Relaxed structures: Cd0.5Mg0.5Se0.5Te0.5/Cd0.5Mg0.5Te on Cd0.5Mg0.5Se0.5Te0.5(001)

Each layer is strained to the substrate's lattice, and an alloy is one quasirandom cell.

Bulk Cd0.5Mg0.5Se0.5Te0.5, strained in its (001) plane (8 Cd, 8 Mg, 8 Se and 8 Te atoms), relaxed in r2SCAN+rVV10:
32
Lattice="8.8487 0 0 0 8.8487 0 0 0 12.4757" pbc="T T T"
Mg 4.305 4.45 0.645
Mg 4.414 0.022 0.759
Mg 0.12 4.561 0.762
Cd 8.843 8.781 0.854
Te 6.603 4.419 2.218
Se 2.25 4.464 2.193
Se 2.286 8.816 2.225
Se 6.548 8.832 2.238
Mg 6.627 2.073 3.708
Cd 2.229 2.218 3.669
Cd 2.301 6.634 3.76
Cd 6.537 6.707 3.858
Te 4.442 2.217 5.393
Te 8.84 2.168 5.362
Te 0.029 6.666 5.414
Se 4.384 6.653 5.417
Mg 4.422 4.563 6.885
Cd 4.355 8.774 7.029
Cd 8.819 4.397 7.069
Cd 0.093 0.014 7.166
Te 2.289 4.4 8.644
Te 6.533 4.446 8.686
Se 2.268 8.843 8.688
Te 6.603 8.811 8.727
Mg 2.368 2.075 10.176
Mg 6.496 2.215 10.327
Cd 2.236 6.697 10.264
Mg 6.625 6.613 10.409
Te 0.052 2.232 11.715
Se 8.847 6.636 11.745
Se 4.379 2.193 11.795
Se 4.435 6.687 11.811

Bulk Cd0.5Mg0.5Te, strained in its (001) plane (Cd0.5Mg0.5Te), relaxed in r2SCAN+rVV10:
{"group": "C2", "cell": {"a": 12.514, "b": 12.514, "c": 13.588, "beta": 90.0}, "sites": [["Cd", "4c", 0.1251, 0.375, 0.1263], ["Cd", "4c", 0.1254, 0.1236, 0.3762], ["Cd", "4c", 0.1259, 0.124, 0.874], ["Cd", "4c", 0.1259, 0.8746, 0.1249], ["Mg", "4c", 0.123, 0.6257, 0.8736], ["Mg", "4c", 0.1236, 0.3765, 0.625], ["Mg", "4c", 0.1242, 0.627, 0.3752], ["Mg", "4c", 0.1268, 0.8738, 0.6232], ["Te", "2a", 0, 0.2492, 0], ["Te", "2a", 0, 0.7472, 0], ["Te", "2b", 0, 0.2529, 0.5], ["Te", "2b", 0, 0.7509, 0.5], ["Te", "4c", 0.0005, 0.5023, 0.7481], ["Te", "4c", 0.0021, 0.9969, 0.7477], ["Te", "4c", 0.2466, 0.4986, 0.4979], ["Te", "4c", 0.247, 0.7491, 0.7496], ["Te", "4c", 0.2471, 0.5021, 0.998], ["Te", "4c", 0.2489, 0.2508, 0.7463]]}

A superlattice of the two layers (24 Cd, 24 Mg, 12 Se and 36 Te atoms), relaxed in r2SCAN:
96
Lattice="8.8487 0 0 0 8.8487 0 0 0 39.0951" pbc="T T T"
Mg 4.317 4.436 0.728
Mg 0.114 4.454 0.783
Mg 4.421 8.839 0.817
Cd 8.838 8.827 0.785
Se 2.234 4.449 2.229
Se 2.26 8.828 2.232
Te 6.621 4.405 2.278
Se 6.573 8.848 2.263
Cd 2.228 2.207 3.72
Mg 6.617 2.064 3.767
Cd 2.282 6.645 3.781
Cd 6.558 6.721 3.888
Te 4.438 2.22 5.447
Te 8.834 2.17 5.408
Se 4.384 6.651 5.435
Te 0.033 6.676 5.465
Mg 4.429 4.575 6.93
Cd 8.821 4.403 7.112
Cd 4.354 8.764 7.069
Cd 0.09 0.025 7.221
Se 2.269 0.003 8.737
Te 2.295 4.399 8.685
Te 6.533 4.465 8.734
Te 6.598 8.807 8.779
Mg 2.359 2.081 10.228
Cd 2.23 6.7 10.303
Mg 6.483 2.222 10.352
Mg 6.623 6.62 10.477
Te 0.039 2.235 11.754
Se 4.376 2.168 11.83
Se 8.848 6.627 11.801
Se 4.429 6.667 11.854
Mg 4.296 4.422 13.145
Mg 0.134 4.55 13.295
Mg 4.413 8.838 13.273
Cd 8.84 8.784 13.374
Te 6.593 4.41 14.7
Se 2.265 4.461 14.713
Se 2.292 8.813 14.745
Se 6.538 8.836 14.76
Mg 6.605 2.09 16.215
Cd 2.24 2.214 16.196
Cd 2.325 6.635 16.29
Cd 6.518 6.684 16.35
Te 4.451 2.207 17.932
Te 8.82 2.229 17.857
Te 0.016 6.624 17.899
Se 4.403 6.646 17.979
Mg 4.432 4.537 19.457
Mg 4.417 8.743 19.465
Cd 0.021 0.017 19.594
Mg 8.838 4.412 19.559
Te 2.237 4.438 21.155
Te 6.609 4.474 21.183
Te 2.287 8.841 21.227
Te 6.575 8.808 21.213
Cd 2.245 2.238 22.907
Cd 6.606 2.223 22.879
Cd 2.217 6.616 22.94
Mg 6.629 6.632 22.912
Te 8.844 2.22 24.592
Te 4.465 6.6 24.63
Te 8.81 6.637 24.601
Te 4.432 2.253 24.662
Cd 8.844 0.008 26.325
Mg 4.434 4.439 26.343
Cd 8.843 4.424 26.338
Cd 4.432 8.842 26.327
Te 6.605 4.429 28.047
Te 2.245 4.463 28.024
Te 6.64 0.001 28.075
Te 2.211 8.818 28.052
Cd 2.225 2.223 29.734
Mg 6.632 2.225 29.711
Mg 2.216 6.63 29.743
Mg 6.628 6.629 29.723
Te 4.471 2.223 31.437
Te 8.812 2.258 31.41
Te 4.428 6.636 31.41
Te 8.84 6.593 31.384
Mg 4.432 4.437 33.1
Mg 8.84 4.435 33.119
Mg 4.452 8.847 33.076
Cd 8.827 8.843 33.08
Te 2.246 0.002 34.736
Te 2.216 4.425 34.754
Te 6.631 4.461 34.785
Te 6.606 8.82 34.812
Cd 2.214 2.197 36.476
Cd 6.627 2.226 36.502
Mg 6.621 6.629 36.498
Cd 2.226 6.653 36.48
Te 0.011 2.245 38.217
Te 4.407 2.191 38.227
Te 8.826 6.609 38.164
Te 4.446 6.661 38.199
